Relaxed structures: Pnma SrCO3(100) on Cmc21 Ge2ON2(110)

2 cells of SrCO3(100) on 3 of Ge2ON2(110), with [010] along [001]; the film is strained by +0.0% and −2.5% in the plane and +1.6% along its normal. The learned potential PET-MAD placed the film on the substrate, for up to three pairs of terminations. DFT then relaxed up to 6 Å on each side of the interface, with the rest of the substrate held and the rest of the film rigid, and the same atoms of each slab alone.

The interface (28 C, 48 Ge, 48 N, 108 O and 28 Sr atoms), relaxed in r2SCAN+rVV10:
260
Lattice="5.1091 0 0 0 16.4003 0 0 0 53.76" pbc="T T F"
N 0.735 2.428 7.107
N 0.735 7.895 7.107
N 0.735 13.362 7.107
Ge 2.362 2.766 7.533
O 3.079 4.341 7.543
Ge 2.362 8.233 7.533
O 3.079 9.808 7.543
Ge 2.362 13.7 7.533
O 3.079 15.275 7.543
N 3.353 1.556 8.381
N 3.353 7.022 8.381
N 3.353 12.489 8.381
Ge 0.048 1.735 8.612
Ge 0.048 7.202 8.612
Ge 0.048 12.668 8.612
Ge 2.573 5.447 8.858
Ge 2.573 10.914 8.858
Ge 2.573 16.381 8.858
N 0.78 0.107 9.114
N 0.78 5.574 9.114
N 0.78 11.04 9.114
O 0.376 2.779 10.028
O 0.376 8.246 10.028
O 0.376 13.713 10.028
Ge 0.019 4.463 10.365
N 3.333 4.806 10.384
Ge 0.019 9.93 10.365
N 3.333 10.273 10.384
Ge 0.019 15.397 10.365
N 3.333 15.739 10.384
N 0.777 4.809 11.994
Ge 2.571 5.132 12.02
N 0.777 10.276 11.994
Ge 2.571 10.599 12.02
N 0.777 15.743 11.994
Ge 2.571 16.065 12.02
O 3.016 1.32 12.426
O 3.016 6.787 12.426
O 3.016 12.254 12.426
N 3.332 4.025 13.264
N 3.332 9.491 13.264
N 3.332 14.958 13.264
Ge 0.016 4.192 13.541
Ge 0.016 9.659 13.541
Ge 0.016 15.126 13.541
Ge 2.571 2.423 13.724
Ge 2.571 7.89 13.724
Ge 2.571 13.357 13.724
N 0.777 2.591 14.001
N 0.777 8.058 14.001
N 0.777 13.524 14.001
O 0.462 5.295 14.84
O 0.462 10.762 14.84
O 0.462 16.229 14.84
Ge 0.016 1.484 15.245
Ge 0.016 6.95 15.245
Ge 0.016 12.417 15.245
N 3.332 1.806 15.271
N 3.332 7.273 15.271
N 3.332 12.74 15.271
N 0.777 1.789 16.883
Ge 2.571 2.111 16.909
N 0.777 7.256 16.883
Ge 2.571 7.578 16.909
N 0.777 12.723 16.883
Ge 2.571 13.045 16.909
O 3.016 3.766 17.315
O 3.016 9.233 17.315
O 3.016 14.7 17.315
N 3.332 1.004 18.153
N 3.332 6.471 18.153
N 3.332 11.938 18.153
Ge 0.016 1.171 18.43
Ge 0.016 6.638 18.43
Ge 0.016 12.105 18.43
Ge 2.571 4.87 18.613
Ge 2.571 10.336 18.613
Ge 2.571 15.803 18.613
N 0.777 5.037 18.89
N 0.777 10.504 18.89
N 0.777 15.971 18.89
O 0.462 2.275 19.729
O 0.462 7.742 19.729
O 0.462 13.208 19.729
Ge 0.016 3.93 20.134
N 3.339 4.219 20.146
Ge 0.016 9.397 20.134
Ge 0.016 14.864 20.134
N 3.34 9.764 20.167
N 3.328 15.216 20.184
N 0.766 15.124 21.747
N 0.823 4.197 21.789
Ge 2.622 4.522 21.804
N 0.77 9.755 21.769
Ge 2.572 10.05 21.802
Ge 2.54 15.541 21.825
O 2.951 6.227 22.059
O 2.989 0.766 22.287
O 2.994 11.691 22.327
N 3.327 8.899 22.985
N 3.436 3.463 23.078
N 3.26 14.398 23.08
Ge 0.006 8.993 23.242
Ge 5.05 14.573 23.268
Ge 0.116 3.623 23.374
Ge 2.598 7.256 23.463
Ge 2.469 12.82 23.625
Ge 2.746 1.855 23.695
N 0.795 7.454 23.709
N 0.664 12.966 23.832
N 0.971 2.128 23.983
O 0.65 15.723 24.355
Ge 4.709 11.708 24.534
O 0.331 10.149 24.614
O 0.512 4.728 24.739
Ge 0.092 0.884 24.939
Ge 4.983 6.381 24.858
N 3.283 6.713 24.992
N 3.515 1.303 25.225
N 3.147 12.138 25.177
O 0.853 0.497 26.617
O 0.409 6.661 26.619
C 0.984 15.536 26.787
O 1.469 8.62 26.871
O 5.056 14.851 26.922
O 2.151 15.083 26.896
C 1.517 7.375 26.982
O 2.437 6.707 27.504
Sr 1.348 4.494 27.617
Sr 3.982 8.654 27.592
Sr 1.514 12.782 27.61
Sr 3.611 0.448 27.729
O 3.908 4.53 28.47
O 5.094 10.855 28.467
O 4.967 2.576 28.604
C 3.878 3.257 28.606
O 2.868 10.786 28.613
C 3.961 11.47 28.578
O 3.924 12.748 28.58
O 2.735 2.651 28.681
O 0.167 7.785 29.573
C 1.27 15.382 29.72
O 0.154 16.018 29.688
C 1.285 7.157 29.771
O 1.302 14.099 29.772
O 2.374 16.051 29.764
O 1.282 5.873 29.862
O 2.361 7.836 29.934
Sr 1.316 10.016 30.601
Sr 1.261 1.82 30.653
Sr 3.836 5.924 30.712
Sr 3.851 14.126 30.73
O 3.87 10.005 31.542
O 3.831 1.796 31.568
C 3.861 11.284 31.636
O 4.972 11.939 31.64
C 3.829 3.078 31.655
O 2.715 3.723 31.666
O 4.943 3.725 31.663
O 2.743 11.925 31.658
O 0.166 6.747 32.689
O 2.413 6.746 32.689
C 1.29 7.383 32.7
O 0.166 14.947 32.689
O 2.413 14.946 32.689
C 1.29 15.583 32.7
O 1.29 0.454 32.793
O 1.29 8.654 32.793
Sr 1.289 4.555 33.634
Sr 1.289 12.756 33.634
Sr 3.844 0.454 33.732
Sr 3.844 8.654 33.732
O 3.843 4.555 34.573
O 3.843 12.755 34.573
O 2.721 2.647 34.675
O 4.968 2.647 34.675
C 3.844 3.283 34.664
O 2.721 10.847 34.675
O 4.968 10.848 34.675
C 3.844 11.483 34.664
C 1.288 7.2 35.706
O 0.164 7.835 35.697
O 2.412 7.835 35.699
C 1.288 15.4 35.706
O 0.164 16.035 35.697
O 2.412 16.035 35.699
O 1.288 5.928 35.791
O 1.288 14.128 35.791
Sr 1.289 1.825 36.638
Sr 1.289 10.025 36.638
Sr 3.843 5.926 36.734
Sr 3.843 14.126 36.734
O 3.844 1.826 37.581
O 3.844 10.027 37.581
C 3.843 3.099 37.667
O 2.719 3.734 37.676
O 4.967 3.734 37.676
C 3.843 11.299 37.667
O 2.719 11.934 37.676
O 4.967 11.934 37.676
O 0.166 6.747 38.696
O 2.413 6.746 38.696
C 1.29 7.383 38.708
O 0.166 14.947 38.696
O 2.413 14.946 38.696
C 1.29 15.583 38.708
O 1.29 0.454 38.8
O 1.29 8.654 38.8
Sr 1.289 4.555 39.641
Sr 1.289 12.756 39.641
Sr 3.844 0.454 39.74
Sr 3.844 8.654 39.74
O 3.843 4.555 40.58
O 3.843 12.755 40.58
O 2.721 2.647 40.682
O 4.968 2.647 40.682
C 3.844 3.283 40.671
O 2.721 10.847 40.682
O 4.968 10.848 40.682
C 3.844 11.483 40.671
C 1.288 7.172 41.739
O 0.174 7.821 41.729
O 2.401 7.82 41.726
C 1.288 15.372 41.739
O 0.174 16.021 41.729
O 2.401 16.02 41.726
O 1.288 5.894 41.827
O 1.288 14.094 41.827
Sr 1.289 1.82 42.625
Sr 1.289 10.02 42.625
Sr 3.844 5.91 42.783
Sr 3.844 14.11 42.783
O 3.846 1.804 43.525
O 3.846 10.004 43.525
C 3.845 3.088 43.64
C 3.845 11.288 43.64
O 2.731 3.726 43.661
O 4.958 3.729 43.653
O 2.731 11.926 43.661
O 4.958 11.929 43.653
O 1.289 0.417 44.78
O 0.173 6.692 44.821
O 2.4 6.689 44.816
C 1.287 7.331 44.781
O 1.289 8.617 44.78
O 0.173 14.892 44.821
O 2.4 14.889 44.816
C 1.287 15.531 44.781
Sr 3.84 0.523 45.605
Sr 3.84 8.723 45.605
Sr 1.289 4.392 45.731
Sr 1.289 12.592 45.731
O 2.736 2.541 46.597
O 4.955 2.536 46.575
C 3.847 3.199 46.623
O 3.851 4.479 46.595
O 2.736 10.741 46.597
O 4.955 10.736 46.575
C 3.847 11.399 46.623
O 3.851 12.679 46.595

The strained slab of Pnma SrCO3(100) alone (28 C, 84 O and 28 Sr atoms), relaxed in r2SCAN+rVV10:
140
Lattice="5.1091 0 0 0 16.4003 0 0 0 33.6" pbc="T T F"
O 1.3 0.398 6.907
O 0.188 6.654 6.908
O 2.41 6.652 6.915
C 1.3 7.316 6.879
O 1.3 8.598 6.907
O 0.188 14.854 6.909
O 2.41 14.852 6.915
C 1.299 15.516 6.879
Sr 3.853 0.299 7.77
Sr 3.853 8.499 7.77
Sr 1.297 4.637 7.875
Sr 1.297 12.838 7.875
O 2.736 2.602 8.677
O 4.967 2.601 8.679
C 3.852 3.242 8.71
O 3.852 4.531 8.706
O 2.736 10.802 8.677
O 4.967 10.801 8.679
C 3.852 11.443 8.71
O 3.852 12.731 8.706
O 0.183 7.83 9.834
O 2.413 7.83 9.836
O 0.184 16.03 9.834
O 2.413 16.03 9.836
C 1.298 7.189 9.855
C 1.298 15.389 9.855
O 1.298 5.905 9.971
O 1.298 14.105 9.971
Sr 1.298 1.817 10.699
Sr 1.298 10.017 10.699
Sr 3.853 5.925 10.864
Sr 3.853 14.125 10.864
O 3.852 1.798 11.658
O 3.852 9.998 11.658
C 3.852 3.077 11.754
O 2.737 3.726 11.769
O 4.967 3.726 11.77
C 3.852 11.278 11.754
O 2.737 11.926 11.769
O 4.967 11.926 11.77
O 0.175 6.757 12.803
O 2.421 6.756 12.803
C 1.298 7.392 12.814
O 0.175 14.957 12.803
O 2.421 14.956 12.803
C 1.298 15.592 12.814
O 1.299 0.464 12.907
O 1.299 8.664 12.907
Sr 1.298 4.565 13.748
Sr 1.298 12.765 13.748
Sr 3.852 0.464 13.846
Sr 3.852 8.664 13.846
O 3.852 4.565 14.687
O 3.852 12.765 14.687
O 2.729 2.656 14.789
O 4.976 2.657 14.789
C 3.852 3.293 14.778
O 2.729 10.857 14.789
O 4.976 10.857 14.789
C 3.852 11.493 14.778
C 1.297 7.209 15.82
O 0.173 7.845 15.812
O 2.421 7.845 15.813
C 1.297 15.41 15.82
O 0.173 16.045 15.812
O 2.421 16.045 15.813
O 1.297 5.937 15.905
O 1.297 14.137 15.905
Sr 1.297 1.835 16.752
Sr 3.852 5.935 16.848
Sr 1.297 10.035 16.752
Sr 3.852 14.136 16.848
O 3.852 1.836 17.696
O 3.852 10.036 17.696
C 3.852 3.108 17.782
O 2.728 3.744 17.79
O 4.976 3.744 17.79
C 3.852 11.309 17.782
O 2.728 11.944 17.79
O 4.976 11.944 17.79
O 0.175 6.757 18.81
O 2.421 6.756 18.81
C 1.298 7.392 18.822
O 0.175 14.957 18.81
O 2.421 14.956 18.81
C 1.298 15.592 18.822
O 1.299 0.464 18.914
O 1.299 8.664 18.914
Sr 1.298 4.565 19.755
Sr 1.298 12.765 19.755
Sr 3.852 0.464 19.854
Sr 3.852 8.664 19.854
O 3.852 4.565 20.694
O 3.852 12.765 20.694
O 2.729 2.656 20.796
O 4.976 2.657 20.796
C 3.852 3.293 20.785
O 2.729 10.857 20.796
O 4.976 10.857 20.796
C 3.852 11.493 20.785
O 0.182 7.83 21.843
O 2.41 7.83 21.841
O 0.182 16.03 21.843
O 2.41 16.03 21.841
O 1.296 5.903 21.941
C 1.296 7.182 21.853
O 1.296 14.104 21.941
C 1.296 15.382 21.853
Sr 1.297 1.83 22.739
Sr 1.297 10.03 22.739
Sr 3.852 5.919 22.897
Sr 3.852 14.12 22.897
O 3.854 1.814 23.639
O 3.854 10.014 23.639
C 3.853 3.098 23.754
O 2.739 3.736 23.775
O 4.966 3.739 23.767
C 3.853 11.298 23.754
O 2.739 11.936 23.775
O 4.966 11.939 23.767
O 1.298 0.426 24.894
O 0.182 6.702 24.935
O 2.409 6.699 24.93
C 1.296 7.341 24.895
O 1.298 8.627 24.894
O 0.182 14.902 24.935
O 2.409 14.899 24.93
C 1.296 15.541 24.895
Sr 3.848 0.533 25.719
Sr 3.848 8.733 25.719
Sr 1.297 4.402 25.845
Sr 1.297 12.602 25.845
O 4.963 2.546 26.689
O 2.744 2.55 26.711
C 3.855 3.208 26.738
O 3.859 4.489 26.709
O 4.963 10.746 26.689
O 2.744 10.75 26.711
C 3.855 11.409 26.738
O 3.859 12.689 26.709
